Relaxed surfaces of HfVO4 (P2/c)

Miller indices refer to the conventional cell with roughly a = 4.8 Å, b = 5.1 Å, c = 5.0 Å, beta = 97.0°. A slab's termination, or an adsorbate's site, needn't be the most stable one. Unless it was free, the lattice is the bulk crystal's, which may come from another functional.

A (010) slab with CH3 added as an adsorbate (CH3Hf8O32V8, net moment 1 μB), relaxed in r2SCAN+U with the first 16 atoms held:
52
Lattice="5.0016 0 0 1.1453 9.6365 0 0 0 24.4255" pbc="T T F"
O 5.114 1.369 6.204
O 2.944 3.46 6.203
O 5.687 6.187 6.204
O 3.517 8.28 6.204
Hf 1.24 0.006 7.201
V 4.028 2.415 7.163
Hf 1.814 4.823 7.2
V 4.601 7.232 7.16
O 2.736 1.227 7.938
O 5.32 3.602 7.938
O 3.31 6.045 7.937
O 5.891 8.421 7.939
O 0.219 1.206 8.788
O 2.835 3.624 8.787
O 0.793 6.024 8.787
O 3.406 8.443 8.788
V 1.524 2.418 9.397
V 2.097 7.235 9.395
Hf 3.74 0.009 9.731
Hf 4.314 4.823 9.735
O 2.18 1.159 10.531
O 0.878 3.681 10.525
O 2.746 5.962 10.52
O 1.447 8.5 10.511
O 4.661 1.136 11.396
O 3.397 3.688 11.414
O 5.22 5.945 11.42
O 3.96 8.518 11.4
Hf 1.245 0.021 12.192
Hf 1.822 4.828 12.19
V 4.008 2.393 12.537
V 4.61 7.251 12.52
O 3.204 6.139 13.144
O 5.965 8.377 13.097
O 2.688 1.265 13.193
O 5.382 3.564 13.167
O 0.23 1.15 13.91
O 2.862 3.686 13.937
O 0.783 6.001 13.974
O 3.443 8.455 13.972
V 1.502 2.458 14.601
Hf 4.39 4.75 14.748
V 2.235 7.103 14.674
Hf 5.002 9.532 14.729
O 3.15 6.139 15.739
O 1.12 8.272 15.677
O 0.432 3.496 15.794
O 2.731 1.252 15.858
C 2.787 1.553 17.261
H 3.701 2.11 17.484
H 1.923 2.162 17.53
H 2.769 0.632 17.848

A (010) slab with CH3 added as an adsorbate (CH3Hf8O32V8, net moment 1 μB), relaxed in r2SCAN+U with the first 16 atoms held:
52
Lattice="5.0016 0 0 1.1453 9.6365 0 0 0 24.4255" pbc="T T F"
O 5.114 1.369 6.204
O 2.944 3.46 6.203
O 5.687 6.187 6.204
O 3.517 8.28 6.204
Hf 1.24 0.006 7.201
V 4.028 2.415 7.163
Hf 1.814 4.823 7.2
V 4.601 7.232 7.16
O 2.736 1.227 7.938
O 5.32 3.602 7.938
O 3.31 6.045 7.937
O 5.891 8.421 7.939
O 0.219 1.206 8.788
O 2.835 3.624 8.787
O 0.793 6.024 8.787
O 3.406 8.443 8.788
V 1.524 2.418 9.397
V 2.098 7.234 9.395
Hf 3.74 0.007 9.731
Hf 4.314 4.823 9.736
O 2.179 1.159 10.53
O 0.878 3.681 10.525
O 2.745 5.961 10.519
O 1.448 8.5 10.51
O 4.66 1.137 11.397
O 3.397 3.689 11.414
O 5.219 5.944 11.423
O 3.961 8.518 11.4
Hf 1.246 0.023 12.191
Hf 1.823 4.826 12.193
V 4.009 2.394 12.536
V 4.608 7.25 12.522
O 3.197 6.14 13.145
O 5.965 8.378 13.095
O 2.691 1.263 13.194
O 5.38 3.568 13.171
O 0.233 1.153 13.904
O 2.862 3.684 13.936
O 0.775 6.009 13.978
O 3.443 8.452 13.971
V 1.5 2.458 14.605
Hf 4.388 4.75 14.75
V 2.232 7.105 14.675
Hf 5.006 9.531 14.721
O 3.147 6.139 15.741
O 1.125 8.282 15.68
O 2.737 1.252 15.849
O 0.437 3.503 15.795
C 2.753 1.475 17.264
H 3.424 2.304 17.499
H 1.748 1.718 17.607
H 3.097 0.578 17.785
